Relaxed structures from a DFT study of Y on In's site at the antiphase boundary on (110) in InP (F-43m)

They can include metastable forms and reference structures, such as a clean host or a free molecule. Learned potentials proposed many of the starting structures, and made any amorphous part.

A guest at one site (In95P96Y), relaxed in r2SCAN:
192
Lattice="0 11.8138 0 -12.5304 0 0 0 0 33.4291" pbc="T T T"
P -8.349 4.746 0.987
P -4.18 4.746 0.987
P 0.001 4.753 0.998
P -8.358 10.671 0.995
P -4.171 10.671 0.995
P 0.001 10.665 0.976
In -10.443 3.276 1.077
In -6.265 3.268 1.069
In -2.087 3.276 1.077
In -10.441 9.189 1.073
In -6.265 9.206 1.062
In -2.088 9.189 1.073
In -8.332 6.248 3.042
In -4.197 6.248 3.042
In -8.354 0.326 3.081
In -4.176 0.326 3.081
In 0.001 0.315 3.057
In 0.001 6.24 3.071
P -10.443 1.804 3.184
P -6.265 1.799 3.173
P -2.087 1.804 3.184
P -10.428 7.695 3.155
P -6.265 7.739 3.156
P -2.101 7.695 3.155
P -8.314 4.807 5.133
P -4.215 4.807 5.133
P 0.001 4.77 5.15
P 0.001 10.548 5.063
In -10.393 3.365 5.239
In -2.136 3.365 5.239
P -8.354 10.672 5.161
P -4.175 10.672 5.161
In -6.265 3.29 5.268
In -10.408 9.155 5.269
In -6.265 9.206 5.272
In -2.121 9.155 5.269
Y 0 0.473 7.062
In -8.339 6.08 7.347
In -4.191 6.08 7.347
In 0.001 6.091 7.336
In -8.309 0.164 7.358
In -4.221 0.164 7.358
P -6.265 1.726 7.361
P -10.247 1.86 7.365
P -2.282 1.86 7.365
P -10.427 7.604 7.367
P -6.265 7.634 7.364
P -2.103 7.604 7.367
In 0.001 10.173 9.221
P -10.417 2.74 9.385
P -6.265 2.692 9.358
P -2.113 2.74 9.385
In -8.328 4.263 9.41
In -4.202 4.263 9.41
In 0.001 4.254 9.382
P -10.449 8.59 9.353
P -6.265 8.609 9.358
P -2.08 8.59 9.353
In -8.368 10.122 9.387
In -4.161 10.122 9.387
In -10.458 1.109 11.443
In -6.265 1.113 11.441
In -2.072 1.109 11.443
In -10.437 7.032 11.439
In -2.092 7.032 11.439
In -6.265 7.053 11.46
P 0.001 11.439 11.495
P -8.34 5.582 11.583
P -4.189 5.582 11.583
P 0.001 5.571 11.562
P -8.358 11.47 11.553
P -4.171 11.47 11.553
P -10.443 2.617 13.53
P -6.265 2.611 13.534
P -2.087 2.617 13.53
P -10.444 8.531 13.531
P -6.265 8.544 13.548
P -2.085 8.531 13.531
In -8.351 4.086 13.638
In -4.178 4.086 13.638
In 0.001 4.091 13.631
In -8.359 10.006 13.634
In -4.17 10.006 13.634
In 0.001 10.014 13.602
In -10.445 1.145 15.629
In -6.265 1.14 15.632
In -2.084 1.145 15.629
In -6.265 7.05 15.63
In -10.443 7.053 15.624
In -2.087 7.053 15.624
P -8.354 5.576 15.708
P -4.175 5.576 15.708
P 0.001 5.576 15.705
P -8.356 11.486 15.71
P -4.173 11.486 15.71
P 0.001 11.481 15.696
P -10.442 2.624 17.719
P -6.265 2.624 17.719
P -2.087 2.624 17.719
P -10.442 8.529 17.716
P -6.265 8.529 17.72
P -2.087 8.529 17.716
In -8.354 4.098 17.797
In -4.176 4.098 17.797
In 0.001 4.1 17.795
In -8.354 10.003 17.796
In -4.175 10.003 17.796
In 0.001 10.005 17.787
In -10.442 1.14 19.792
In -6.265 1.14 19.793
In -2.087 1.14 19.792
In -10.442 7.048 19.792
In -6.265 7.047 19.794
In -2.088 7.048 19.792
P -8.353 5.574 19.893
P -4.176 5.574 19.893
P 0.001 5.575 19.892
P -8.353 11.481 19.891
P -4.176 11.481 19.891
P 0.001 11.479 19.886
P -10.442 2.612 21.869
P -6.265 2.612 21.869
P -2.088 2.612 21.869
P -10.442 8.519 21.868
P -6.265 8.52 21.87
P -2.088 8.519 21.868
In -8.353 4.077 21.983
In -4.176 4.077 21.983
In 0.001 4.078 21.983
In -8.353 9.985 21.983
In -4.176 9.985 21.983
In 0.001 9.985 21.98
In -10.442 1.285 24.047
In -6.265 1.285 24.047
In -2.088 1.285 24.047
In -10.442 7.192 24.047
In -6.265 7.192 24.048
In -2.088 7.192 24.047
P -8.353 5.655 24.069
P -4.176 5.655 24.069
P 0.001 5.655 24.069
P -8.353 11.562 24.069
P -4.176 11.562 24.069
P 0.001 11.562 24.066
In -10.441 3.139 26.079
In -6.265 3.139 26.079
In -2.088 3.139 26.079
P -8.353 4.676 26.059
P -4.176 4.676 26.059
P 0.001 4.676 26.06
In -10.441 9.046 26.078
In -6.265 9.047 26.079
In -2.088 9.046 26.078
P -8.353 10.584 26.06
P -4.176 10.584 26.06
P 0.001 10.584 26.057
In -8.353 0.347 28.144
In -4.176 0.347 28.144
In 0.001 0.348 28.14
In -8.353 6.255 28.142
In -4.177 6.255 28.142
In 0.001 6.255 28.143
P -10.442 1.814 28.261
P -6.265 1.813 28.26
P -2.088 1.814 28.261
P -10.441 7.72 28.258
P -6.265 7.721 28.259
P -2.088 7.72 28.258
P -8.352 4.76 30.236
P -4.177 4.76 30.236
P 0.001 4.761 30.238
P -8.354 10.664 30.238
P -4.175 10.664 30.238
P 0.001 10.663 30.231
In -10.441 3.288 30.334
In -6.265 3.285 30.334
In -2.088 3.288 30.334
In -10.442 9.19 30.334
In -6.265 9.191 30.334
In -2.088 9.19 30.334
In -8.357 0.329 32.33
In -4.173 0.329 32.33
In 0.001 0.331 32.319
In -8.353 6.234 32.331
In -4.177 6.234 32.331
In 0.001 6.233 32.336
P -10.443 1.805 32.411
P -6.265 1.797 32.407
P -2.087 1.805 32.411
P -10.442 7.709 32.413
P -6.265 7.711 32.412
P -2.088 7.709 32.413

A guest at one site (In95P96Y), relaxed in r2SCAN:
192
Lattice="0 11.8138 0 -12.5304 0 0 0 0 33.4291" pbc="T T T"
In -10.442 3.288 1.029
P -8.353 4.769 0.987
P -4.177 4.765 0.995
P -0.001 4.769 0.987
In -6.248 9.205 1.046
In -2.105 9.205 1.046
P -8.345 10.659 0.967
P -4.177 10.693 0.98
P -0.009 10.659 0.967
In -6.266 3.29 1.074
In -2.087 3.29 1.074
In -10.442 9.199 1.059
In -8.35 0.316 3.043
In -0.004 0.316 3.043
In -8.33 6.288 3.04
In -0.023 6.288 3.039
In -4.177 0.337 3.076
P -10.442 1.774 3.083
In -4.177 6.255 3.067
P -6.269 1.807 3.169
P -2.085 1.807 3.169
P -10.442 7.731 3.159
P -6.248 7.754 3.151
P -2.105 7.754 3.151
P -8.279 4.842 5.117
P -4.177 4.782 5.144
P -0.074 4.842 5.117
P -12.524 10.688 5.152
P -8.36 10.688 5.152
P -4.177 10.677 5.156
Y -10.442 3.274 5.327
In -6.249 3.316 5.259
In -2.104 3.316 5.259
In -10.442 9.211 5.266
In -6.272 9.216 5.272
In -2.081 9.216 5.272
In -4.177 0.196 7.333
In -8.343 6.092 7.334
In -4.176 6.089 7.335
In -0.01 6.092 7.334
In -8.333 0.153 7.365
In -0.022 0.153 7.365
P -6.27 1.73 7.351
P -2.084 1.73 7.351
P -10.442 7.627 7.354
P -6.262 7.632 7.368
P -2.091 7.632 7.368
P -10.443 1.652 7.527
P -6.268 2.7 9.348
P -2.085 2.7 9.348
P -10.442 8.602 9.348
In -12.518 4.232 9.38
In -8.365 4.231 9.38
In -4.176 4.234 9.369
P -6.248 8.597 9.365
P -2.106 8.597 9.365
In -8.338 10.119 9.391
In -0.016 10.119 9.391
In -4.177 10.155 9.371
P -10.442 2.677 9.468
In -6.268 1.122 11.436
In -2.086 1.122 11.436
In -10.442 7.029 11.439
In -6.257 7.021 11.447
In -2.096 7.021 11.447
In -10.442 1.106 11.515
P -4.177 5.549 11.556
P -8.352 5.566 11.556
P -0.002 5.566 11.557
P -8.35 11.46 11.563
P -4.177 11.474 11.554
P -0.004 11.46 11.563
P -6.268 2.615 13.532
P -2.086 2.614 13.532
P -10.442 8.524 13.533
P -6.26 8.521 13.536
P -2.093 8.521 13.536
P -10.442 2.622 13.577
In -8.351 4.093 13.634
In -4.177 4.082 13.633
In -0.002 4.093 13.634
In -8.349 9.991 13.637
In -4.177 10 13.629
In -0.004 9.991 13.637
In -6.267 1.14 15.629
In -2.086 1.14 15.629
In -10.442 7.048 15.629
In -6.262 7.047 15.632
In -2.092 7.047 15.632
In -10.442 1.138 15.656
P -8.352 5.576 15.708
P -4.177 5.569 15.706
P -0.001 5.576 15.708
P -8.353 11.477 15.71
P -4.177 11.482 15.705
P 0 11.477 15.71
P -10.442 2.624 17.734
P -6.266 2.62 17.717
P -2.088 2.62 17.717
P -10.442 8.528 17.718
P -6.263 8.528 17.719
P -2.09 8.528 17.719
In -8.352 4.097 17.797
In -4.177 4.093 17.796
In -0.001 4.097 17.797
In -8.352 10 17.799
In -4.177 10.004 17.795
In -0.001 10 17.799
In -10.442 1.138 19.802
In -6.266 1.14 19.792
In -2.088 1.14 19.792
In -10.442 7.046 19.793
In -6.264 7.046 19.794
In -2.09 7.046 19.794
P -8.353 5.575 19.891
P -4.177 5.572 19.89
P -0.001 5.575 19.891
P -8.353 11.479 19.891
P -4.177 11.482 19.889
P 0 11.479 19.891
P -10.442 2.615 21.869
P -6.265 2.614 21.866
P -2.088 2.614 21.866
P -10.442 8.521 21.866
P -6.264 8.521 21.866
P -2.09 8.521 21.866
In -8.353 4.079 21.982
In -4.177 4.078 21.983
In 0 4.079 21.982
In -8.353 9.985 21.983
In -4.177 9.987 21.982
In -0.001 9.985 21.983
In -10.442 1.287 24.045
In -6.266 1.289 24.045
In -2.088 1.289 24.045
In -10.442 7.195 24.045
In -6.264 7.195 24.045
In -2.089 7.195 24.045
P -8.353 5.66 24.064
P -4.177 5.657 24.065
P -0.001 5.66 24.064
P -8.353 11.565 24.064
P -4.177 11.567 24.064
P 0 11.565 24.064
In -10.442 3.146 26.069
In -6.266 3.144 26.076
In -2.087 3.144 26.076
P -8.353 4.683 26.055
P -4.177 4.68 26.056
P 0 4.683 26.055
In -10.442 9.051 26.074
In -6.264 9.052 26.073
In -2.09 9.052 26.073
P -8.353 10.587 26.054
P -4.177 10.59 26.054
P -0.001 10.587 26.054
In -8.353 0.352 28.136
In -4.177 0.354 28.138
In 0 0.352 28.136
In -8.353 6.264 28.135
In -4.177 6.26 28.138
In -0.001 6.264 28.135
P -10.442 1.817 28.243
P -6.266 1.818 28.254
P -2.088 1.818 28.254
P -10.442 7.728 28.253
P -6.263 7.728 28.252
P -2.09 7.728 28.252
P -8.353 4.769 30.226
P -4.177 4.762 30.229
P 0 4.769 30.226
P -8.353 10.672 30.229
P -4.177 10.676 30.232
P -0.001 10.672 30.229
In -10.442 3.297 30.308
In -6.268 3.294 30.327
In -2.086 3.294 30.327
In -10.442 9.199 30.329
In -6.263 9.2 30.327
In -2.09 9.2 30.327
In -8.353 0.341 32.32
In -0.001 0.341 32.32
In -4.177 0.351 32.32
In -8.352 6.242 32.324
In -4.177 6.234 32.326
In -0.002 6.242 32.324
P -10.442 1.814 32.374
P -6.268 1.819 32.406
P -2.086 1.819 32.406
P -10.442 7.715 32.402
P -6.26 7.713 32.398
P -2.093 7.713 32.398

A guest at one site (In95P96Y), relaxed in r2SCAN:
192
Lattice="0 11.8138 0 -12.5304 0 0 0 0 33.4291" pbc="T T T"
P 0.001 10.593 0.897
P -8.334 4.782 0.982
P -4.196 4.781 0.982
P 0 4.763 0.995
In -10.429 9.16 1.045
In -2.1 9.16 1.046
P -8.358 10.669 0.998
P -4.171 10.669 0.998
In -10.418 3.315 1.06
In -6.265 3.282 1.071
In -2.112 3.315 1.061
In -6.265 9.202 1.07
In -8.334 0.341 3.077
In -4.196 0.341 3.077
Y 0 0.35 3.08
In -8.347 6.249 3.07
In -4.183 6.249 3.07
In 0 6.242 3.076
P -6.265 1.817 3.176
P -10.343 1.898 3.185
P -2.188 1.898 3.185
P -10.439 7.713 3.167
P -6.265 7.73 3.168
P -2.091 7.713 3.167
P -8.328 4.81 5.17
P -4.203 4.81 5.171
P 0 4.776 5.158
P 0.001 10.582 5.232
P -8.359 10.674 5.152
P -4.171 10.674 5.153
In -6.265 3.308 5.276
In -10.408 3.351 5.29
In -2.123 3.351 5.29
In -10.421 9.167 5.295
In -6.265 9.218 5.269
In -2.109 9.167 5.295
In -8.359 0.189 7.332
In -4.172 0.189 7.333
In 0 6.091 7.343
In 0 0.188 7.362
P -10.442 1.734 7.351
P -6.265 1.722 7.356
P -2.088 1.734 7.351
In -8.329 6.1 7.363
In -4.202 6.1 7.364
P -10.429 7.611 7.382
P -2.101 7.611 7.382
P -6.265 7.656 7.373
P -10.441 2.7 9.35
P -6.265 2.69 9.353
P -2.089 2.7 9.35
In -8.348 4.231 9.377
In -4.182 4.231 9.377
In 0 4.237 9.372
P -10.442 8.614 9.359
P -6.265 8.629 9.365
P -2.089 8.613 9.36
In -8.357 10.158 9.374
In -4.173 10.158 9.374
In 0 10.153 9.393
In -10.443 1.128 11.439
In -6.265 1.121 11.441
In -2.088 1.128 11.439
In -10.442 7.033 11.44
In -6.265 7.035 11.438
In -2.088 7.033 11.44
P -8.353 5.567 11.552
P -4.178 5.567 11.552
P 0 5.566 11.551
P -8.356 11.475 11.557
P -4.174 11.475 11.557
P 0 11.476 11.569
P -10.442 2.624 13.531
P -6.265 2.622 13.53
P -2.088 2.624 13.531
P -10.442 8.526 13.534
P -6.265 8.528 13.532
P -2.088 8.526 13.534
In -8.353 4.097 13.628
In -4.177 4.097 13.629
In 0 4.097 13.628
In -8.354 10 13.629
In -4.176 10 13.629
In 0 9.999 13.638
In -10.441 1.145 15.625
In -6.265 1.145 15.624
In -2.088 1.145 15.625
In -10.441 7.05 15.628
In -6.265 7.052 15.627
In -2.088 7.051 15.628
P -8.352 5.577 15.704
P -4.177 5.577 15.705
P 0 5.577 15.705
P -8.353 11.484 15.703
P -4.176 11.484 15.703
P 0 11.485 15.708
P -10.441 2.624 17.715
P -6.265 2.623 17.714
P -2.088 2.624 17.715
P -10.441 8.531 17.716
P -6.265 8.531 17.715
P -2.088 8.531 17.716
In -8.352 4.097 17.793
In -4.177 4.097 17.793
In 0.001 4.097 17.793
In -8.353 10.005 17.793
In -4.176 10.005 17.793
In 0.001 10.005 17.795
In -10.441 1.141 19.79
In -6.265 1.141 19.789
In -2.088 1.141 19.79
In -10.441 7.047 19.79
In -6.265 7.048 19.79
In -2.088 7.047 19.79
P -8.352 5.574 19.887
P -4.177 5.574 19.887
P 0.001 5.574 19.887
P -8.353 11.482 19.888
P -4.176 11.482 19.888
P 0.001 11.482 19.888
P -10.441 2.614 21.864
P -6.264 2.612 21.864
P -2.088 2.614 21.864
P -10.441 8.52 21.864
P -6.264 8.521 21.864
P -2.088 8.52 21.864
In -8.352 4.078 21.979
In -4.177 4.078 21.979
In 0.001 4.078 21.98
In -8.353 9.986 21.98
In -4.176 9.986 21.98
In 0.001 9.984 21.977
In -10.441 1.287 24.043
In -6.264 1.286 24.044
In -2.087 1.287 24.043
In -10.441 7.193 24.042
In -6.264 7.194 24.043
In -2.088 7.193 24.042
P -8.352 5.657 24.062
P -4.177 5.657 24.062
P 0.001 5.656 24.063
P -8.353 11.563 24.064
P -4.176 11.563 24.064
P 0.001 11.564 24.057
P 0.001 10.585 26.046
In -10.44 3.143 26.074
In -6.264 3.14 26.074
In -2.088 3.143 26.074
P -8.352 4.679 26.053
P -4.177 4.679 26.053
P 0.001 4.679 26.054
In -10.441 9.047 26.073
In -6.264 9.047 26.074
In -2.087 9.047 26.073
P -8.353 10.584 26.054
P -4.175 10.584 26.054
In -8.356 0.349 28.138
In -4.173 0.349 28.138
In 0.001 0.354 28.12
In -8.351 6.256 28.137
In -4.177 6.256 28.137
In 0.001 6.255 28.14
P -10.441 1.817 28.253
P -6.264 1.809 28.251
P -2.087 1.817 28.253
P -10.44 7.72 28.252
P -6.264 7.724 28.255
P -2.089 7.72 28.252
P -8.348 4.753 30.224
P -4.181 4.753 30.224
P 0.001 4.758 30.232
P -8.356 10.673 30.235
P -4.173 10.673 30.235
P 0.001 10.665 30.202
In -10.441 3.285 30.332
In -6.264 3.276 30.327
In -2.088 3.285 30.332
In -10.44 9.194 30.326
In -6.264 9.205 30.325
In -2.089 9.194 30.326
In -8.356 0.332 32.335
In -4.173 0.332 32.335
In 0.001 0.32 32.294
In -8.335 6.237 32.31
In -4.194 6.237 32.31
In 0.001 6.233 32.329
P -10.445 1.808 32.412
P -6.265 1.803 32.411
P -2.084 1.808 32.412
P -10.429 7.692 32.387
P -6.265 7.729 32.401
P -2.1 7.692 32.387

A guest at one site (In95P96Y), relaxed in r2SCAN:
192
Lattice="0 11.8138 0 -12.5304 0 0 0 0 33.4291" pbc="T T T"
P -8.27 4.837 0.989
P -4.176 4.765 0.995
P -0.083 4.838 0.989
P -8.353 10.671 1
P -4.176 10.677 0.999
P 0 10.671 1
Y -10.442 3.263 1.106
In -6.249 3.291 1.074
In -2.104 3.291 1.074
In -10.441 9.194 1.074
In -6.262 9.199 1.076
In -2.09 9.199 1.076
In -8.338 0.298 3.113
In -4.176 0.34 3.08
In -0.015 0.298 3.113
In -4.176 6.239 3.077
In -8.33 6.271 3.089
In -0.023 6.271 3.089
P -6.27 1.809 3.174
P -2.083 1.809 3.174
P -10.442 7.719 3.175
P -6.246 7.736 3.185
P -2.107 7.736 3.185
P -10.442 1.723 3.321
P -12.529 4.774 5.154
P -8.354 4.774 5.154
P -4.176 4.768 5.154
P -8.338 10.648 5.184
P -0.015 10.648 5.184
P -4.176 10.689 5.164
In -10.442 3.303 5.329
In -6.267 3.303 5.27
In -2.085 3.303 5.27
In -10.442 9.202 5.276
In -6.245 9.202 5.294
In -2.108 9.202 5.294
In -8.352 0.189 7.346
In -4.176 0.194 7.344
In -0.001 0.19 7.346
In -8.352 6.089 7.341
In -4.176 6.08 7.343
In 0 6.089 7.341
P -10.442 1.727 7.393
P -6.266 1.729 7.36
P -2.087 1.729 7.36
P -10.442 7.626 7.362
P -6.259 7.621 7.369
P -2.094 7.621 7.369
P -10.442 2.702 9.381
P -6.268 2.701 9.355
P -2.085 2.701 9.355
In -12.529 4.24 9.378
In -8.354 4.24 9.378
In -4.176 4.232 9.376
P -10.442 8.608 9.351
P -6.263 8.608 9.355
P -2.09 8.608 9.355
In -8.353 10.145 9.374
In -4.176 10.148 9.372
In 0 10.145 9.374
In -6.266 1.123 11.438
In -2.087 1.123 11.438
In -10.442 7.033 11.438
In -6.263 7.033 11.44
In -2.089 7.033 11.44
In -10.442 1.119 11.452
P -8.352 5.569 11.555
P -4.176 5.565 11.552
P 0 5.569 11.555
P -8.353 11.469 11.555
P -4.176 11.473 11.552
P 0 11.469 11.556
P -10.442 2.622 13.536
P -6.265 2.621 13.529
P -2.088 2.621 13.529
P -10.442 8.528 13.531
P -6.263 8.528 13.532
P -2.089 8.528 13.532
In -8.353 4.095 13.628
In -4.176 4.094 13.627
In 0 4.095 13.628
In -8.352 9.999 13.63
In -4.176 10.002 13.628
In 0 9.999 13.63
In -10.441 1.144 15.628
In -6.265 1.145 15.624
In -2.088 1.145 15.624
In -10.441 7.051 15.625
In -6.264 7.051 15.625
In -2.089 7.051 15.625
P -8.353 5.578 15.702
P -4.176 5.576 15.702
P 0 5.578 15.702
P -8.353 11.484 15.703
P -4.176 11.485 15.702
P 0 11.484 15.703
P -10.441 2.625 17.713
P -6.265 2.624 17.713
P -2.088 2.624 17.713
P -10.441 8.531 17.713
P -6.264 8.531 17.713
P -2.088 8.531 17.713
In -8.353 4.099 17.791
In -4.176 4.098 17.791
In 0 4.099 17.791
In -8.353 10.005 17.792
In -4.176 10.006 17.791
In 0 10.005 17.792
In -10.441 1.141 19.785
In -6.265 1.142 19.788
In -2.087 1.142 19.788
In -10.441 7.049 19.787
In -6.264 7.049 19.787
In -2.088 7.049 19.787
P -8.353 5.576 19.885
P -4.176 5.575 19.885
P 0 5.576 19.885
P -8.353 11.483 19.885
P -4.176 11.484 19.885
P 0 11.483 19.885
P -10.441 2.616 21.857
P -6.265 2.615 21.863
P -2.087 2.615 21.863
P -10.441 8.522 21.861
P -6.264 8.522 21.86
P -2.089 8.522 21.86
In -8.353 4.081 21.977
In -4.176 4.08 21.978
In 0.001 4.081 21.977
In -8.353 9.986 21.976
In -4.176 9.988 21.977
In 0 9.986 21.976
In -10.441 1.285 24.031
In -6.266 1.287 24.041
In -2.087 1.287 24.041
In -10.441 7.198 24.04
In -6.263 7.197 24.04
In -2.089 7.197 24.04
P -8.352 5.662 24.059
P -4.176 5.658 24.061
P 0 5.662 24.059
P -8.353 11.562 24.06
P -4.176 11.566 24.061
P 0 11.562 24.06
P -8.353 4.682 26.048
P -4.176 4.674 26.049
P 0.001 4.682 26.048
In -10.441 3.147 26.051
In -6.268 3.142 26.071
In -2.084 3.142 26.071
In -10.441 9.049 26.074
In -6.263 9.05 26.071
In -2.09 9.05 26.071
P -8.352 10.586 26.052
P -4.176 10.591 26.053
P 0 10.586 26.052
In -8.352 0.355 28.133
In -4.176 0.365 28.131
In 0 0.355 28.133
In -4.176 6.246 28.135
In -8.352 6.255 28.138
In 0 6.255 28.138
P -10.441 1.821 28.224
P -6.259 7.715 28.245
P -2.093 7.715 28.245
P -6.267 1.825 28.255
P -2.085 1.825 28.255
P -10.441 7.719 28.251
P -12.529 4.767 30.236
P -8.354 4.767 30.236
P -4.176 4.762 30.238
P -8.343 10.65 30.209
P -4.176 10.69 30.224
P -0.01 10.65 30.209
In -10.441 3.283 30.3
In -6.267 3.29 30.336
In -2.086 3.29 30.336
In -10.441 9.193 30.325
In -6.246 9.199 30.309
In -2.106 9.199 30.309
In -8.339 0.299 32.305
In -4.176 0.338 32.333
In -0.013 0.299 32.305
P -10.441 1.738 32.322
In -4.176 6.242 32.331
In -8.329 6.275 32.314
In -0.024 6.276 32.314
P -6.27 1.805 32.412
P -2.083 1.805 32.412
P -10.442 7.721 32.407
P -6.246 7.743 32.397
P -2.107 7.744 32.397
